Relaxed surfaces of PtAuTe4 (C2/m)

Miller indices refer to the conventional cell with roughly a = 12.5 Å, b = 4.1 Å, c = 7.1 Å, beta = 124.3°. A slab's termination, or an adsorbate's site, needn't be the most stable one. Unless it was free, the lattice is the bulk crystal's, which may come from another functional.

A (100) slab (3 Au, 3 Pt and 12 Te atoms), relaxed in r2SCAN+rVV10:
18
Lattice="4.0833 0 0 0 7.145 0 0 0 27.7998" pbc="T T F"
Te 0 2.394 7.186
Te 2.042 6.181 7.335
Au 2.042 3.717 8.585
Pt 0 0.183 8.716
Te 2.042 1.331 10.047
Te 0 5.033 10.129
Te 2.042 5.967 12.307
Te 0 2.561 12.588
Au 0 0.182 13.9
Pt 2.042 3.755 13.9
Te 0 4.949 15.212
Te 2.042 1.543 15.493
Te 0 2.476 17.671
Te 2.042 6.179 17.753
Pt 0 0.182 19.084
Au 2.042 3.793 19.215
Te 2.042 1.329 20.464
Te 0 5.116 20.613

A (40-1) slab (5 Au, 5 Pt and 20 Te atoms), relaxed in r2SCAN+rVV10 with the first 14 atoms held:
30
Lattice="4.0833 0 0 2.0416 11.9863 0 0 0 29.796" pbc="T T F"
Te 4.083 0.786 11.624
Te 4.083 6.036 11.718
Au 2.042 7.91 12.503
Te 4.083 9.785 13.288
Te 2.042 3.049 13.382
Pt 4.083 4.698 14.066
Te 2.042 6.347 14.75
Te 2.042 11.597 14.844
Au 2.042 1.485 15.629
Te 4.083 3.36 16.414
Te 4.083 8.61 16.508
Pt 2.042 10.259 17.192
Te 4.083 11.909 17.876
Te 2.042 5.173 17.97
Te 4.081 3.981 7.184
Pt 2.039 5.479 8.051
Te 4.08 7.083 8.531
Te 2.04 0.474 8.616
Au 4.082 2.285 9.347
Te 2.042 9.503 10.232
Te 2.04 4.068 10.292
Pt 4.084 11.15 10.966
Au 4.085 7.043 18.79
Te 4.084 2.216 19.334
Te 2.042 8.898 19.537
Pt 2.042 3.722 20.201
Te 4.084 5.355 20.99
Te 4.087 10.84 21.251
Au 4.087 0.57 21.764
Te 2.046 2.248 22.468
